Relaxed surfaces of LuNiBi (F-43m)

Miller indices refer to the conventional cell with roughly a = 6.4 Å. A slab's termination, or an adsorbate's site, needn't be the most stable one. Unless it was free, the lattice is the bulk crystal's, which may come from another functional.

A (100) slab (10 Bi, 10 Lu and 10 Ni atoms), relaxed in r2SCAN:
30
Lattice="6.352 0 0 0 6.352 0 0 0 31.12" pbc="T T F"
Ni 1.588 4.764 8.04
Bi 3.246 0.07 9.069
Bi 6.282 3.106 9.069
Lu 3.158 3.194 9.308
Lu 0.018 6.334 9.308
Ni 1.588 1.588 10.826
Ni 4.764 4.764 10.827
Lu 0.009 3.185 12.344
Lu 3.167 6.343 12.344
Bi 6.347 0.006 12.412
Bi 3.181 3.17 12.412
Ni 4.764 1.588 13.965
Ni 1.588 4.764 13.97
Lu 0.001 0 15.56
Bi 3.177 0 15.56
Lu 3.175 3.176 15.56
Bi 6.351 3.176 15.56
Ni 1.588 1.588 17.15
Ni 4.764 4.764 17.155
Bi 3.181 3.182 18.708
Bi 6.347 6.346 18.708
Lu 3.167 0.009 18.776
Lu 0.009 3.167 18.776
Ni 4.764 1.588 20.293
Ni 1.588 4.764 20.294
Lu 0.018 0.018 21.812
Lu 3.158 3.158 21.812
Bi 6.282 3.246 22.051
Bi 3.246 6.282 22.051
Ni 1.588 1.588 23.08

A (100) slab (5 Bi, 5 Lu and 5 Ni atoms), relaxed in r2SCAN with the first 6 atoms held:
15
Lattice="4.4916 0 0 0 4.4916 0 0 0 29.532" pbc="T T F"
Lu 0 0 12.384
Bi 2.246 2.246 12.384
Ni 0 2.246 13.972
Bi 0 0 15.56
Lu 2.246 2.246 15.56
Ni 2.246 0 17.148
Ni 0 2.246 7.945
Bi 0 0 9.103
Lu 2.246 2.246 9.277
Ni 2.246 0 10.831
Bi 2.246 2.246 18.705
Lu 0 0 18.766
Ni 0 2.246 20.297
Lu 2.246 2.246 21.811
Bi 0 0 22.019

A (110) slab (7 Bi, 7 Lu and 7 Ni atoms), relaxed in r2SCAN:
21
Lattice="4.4916 0 0 0 6.352 0 0 0 28.7147" pbc="T T F"
Bi 0 3.215 7.427
Lu 0 0.053 7.708
Ni 2.246 1.613 7.805
Lu 2.246 3.152 9.822
Ni 0 4.788 9.865
Bi 2.246 6.309 9.885
Ni 2.246 1.567 12.12
Bi 0 3.164 12.101
Lu 0 6.344 12.117
Lu 2.246 3.151 14.357
Ni 0 4.749 14.357
Bi 2.246 6.325 14.357
Ni 2.246 1.567 16.595
Bi 0 3.164 16.614
Lu 0 6.344 16.597
Ni 0 4.788 18.85
Bi 2.246 6.309 18.83
Lu 2.246 3.152 18.892
Ni 2.246 1.613 20.909
Lu 0 0.053 21.006
Bi 0 3.215 21.288

A (111) slab (4 Bi, 4 Lu and 4 Ni atoms), relaxed in r2SCAN with the first 6 atoms held:
12
Lattice="4.4916 0 0 -2.2458 3.8898 0 0 0 28.0757" pbc="T T F"
Bi 2.246 1.297 11.287
Ni 0 0 12.204
Lu 0 2.593 13.121
Bi 0 0 14.955
Ni 0 2.593 15.872
Lu 2.246 1.297 16.788
Bi 0 2.593 7.684
Ni 2.246 1.297 8.512
Lu 0 0 9.418
Bi 0 2.593 18.627
Ni 2.246 1.297 19.565
Lu 0 0 20.488

A (331) slab (10 Bi, 10 Lu and 10 Ni atoms), relaxed in r2SCAN with the first 12 atoms held:
30
Lattice="4.4916 0 0 2.2458 9.7891 0 0 0 29.0839" pbc="T T F"
Bi 4.492 4.122 11.992
Ni 2.246 2.576 12.356
Lu 4.492 1.03 12.72
Bi 2.246 7.728 13.449
Ni 4.492 6.183 13.813
Lu 2.246 4.637 14.178
Bi 2.246 1.546 14.906
Ni 0 0 15.271
Lu 4.492 8.243 15.635
Bi 4.492 5.152 16.364
Ni 2.246 3.607 16.728
Lu 4.492 2.061 17.092
Bi 4.492 3.004 7.595
Ni 2.246 1.637 8.168
Lu 0 0 8.426
Bi 2.246 6.721 8.891
Ni 4.492 5.147 9.393
Lu 2.246 3.68 9.782
Bi 2.246 0.511 10.576
Ni 2.246 8.769 10.883
Lu 4.492 7.171 11.177
Bi 2.246 8.756 17.863
Ni 4.492 7.25 18.218
Lu 2.246 5.664 18.585
Bi 2.246 2.5 19.229
Ni 4.492 1.007 19.649
Lu 4.492 9.227 20.138
Ni 2.246 4.551 20.899
Bi 4.492 6.17 20.91
Lu 4.492 3.06 21.309

A (210) slab (20 Bi, 20 Lu and 20 Ni atoms), relaxed in r2SCAN:
60
Lattice="6.352 0 0 0 14.2035 0 0 0 29.4435" pbc="T T F"
Ni 4.684 1.853 7.93
Bi 3.07 14.026 8.108
Bi 6.231 7.038 8.198
Lu 6.298 0.008 8.481
Lu 3.06 7.21 8.524
Ni 1.574 5.092 9.22
Ni 4.76 12.121 9.221
Bi 0.031 2.934 9.599
Lu 0.028 9.846 9.738
Bi 3.191 10.007 9.66
Lu 3.172 2.765 9.78
Ni 1.571 0.698 10.478
Ni 4.745 7.83 10.503
Lu 0.024 5.716 11.155
Bi 3.226 5.663 11.198
Bi 0.057 12.734 11.195
Lu 3.213 12.803 11.155
Ni 4.783 3.548 11.87
Ni 1.598 10.641 11.881
Lu 0.013 1.438 12.537
Bi 3.196 1.419 12.597
Bi 0.018 8.529 12.607
Lu 3.191 8.544 12.584
Ni 1.617 6.4 13.31
Ni 4.795 13.496 13.304
Bi 0.032 4.26 14.003
Lu 3.205 4.259 14.015
Lu 0.028 11.359 14.025
Bi 3.206 11.361 14.021
Ni 1.607 2.127 14.708
Ni 4.783 9.235 14.736
Bi 0.03 0.002 15.422
Lu 3.204 0.004 15.419
Lu 0.028 7.104 15.429
Bi 3.208 7.103 15.44
Ni 4.793 4.963 16.134
Ni 1.619 12.07 16.139
Bi 3.194 2.834 16.836
Bi 0.02 9.944 16.846
Lu 0.015 2.818 16.859
Lu 3.189 9.925 16.907
Ni 4.774 0.722 17.563
Ni 1.607 7.815 17.573
Bi 0.05 5.7 18.245
Bi 3.233 12.833 18.248
Lu 3.2 5.647 18.288
Lu 0.037 12.763 18.288
Ni 1.569 3.533 18.94
Ni 4.747 10.665 18.966
Lu 3.204 1.517 19.706
Lu 6.348 8.598 19.663
Bi 0.015 1.355 19.784
Bi 3.207 8.429 19.845
Ni 4.75 6.27 20.223
Ni 1.584 13.445 20.222
Lu 6.236 4.153 20.919
Lu 3.122 11.355 20.963
Bi 3.055 4.324 21.245
Bi 6.246 11.54 21.336
Ni 1.508 9.509 21.514

A (310) slab (11 Bi, 11 Lu and 11 Ni atoms), relaxed in r2SCAN with the first 12 atoms held:
33
Lattice="6.352 0 0 0 10.0434 0 0 0 26.2878" pbc="T T F"
Lu 0 2.009 11.637
Bi 3.176 2.009 11.637
Ni 1.588 7.03 11.637
Ni 4.764 0 12.642
Bi 0 5.022 12.642
Lu 3.176 5.022 12.642
Ni 1.588 3.013 13.646
Lu 0 8.035 13.646
Bi 3.176 8.035 13.646
Bi 0 1.004 14.65
Lu 3.176 1.004 14.65
Ni 4.764 6.026 14.65
Bi 3.031 9.971 7.512
Lu 6.188 0.153 7.815
Bi 0.018 3.083 8.555
Lu 3.208 2.923 8.677
Ni 4.747 8.137 8.787
Bi 3.194 6.012 9.485
Lu 0.021 5.996 9.648
Ni 1.567 1.013 9.676
Ni 4.756 4.016 10.643
Lu 3.191 9.034 10.608
Bi 0.038 9.023 10.663
Lu 0.013 4.034 15.624
Ni 1.524 9.064 15.634
Bi 3.227 3.983 15.761
Ni 4.716 1.908 16.499
Lu 3.12 7.123 16.593
Bi 6.288 7.006 16.824
Ni 1.597 5.137 17.344
Lu 6.263 10.038 17.564
Bi 3.018 0.248 17.863
Ni 4.606 8.31 18.327
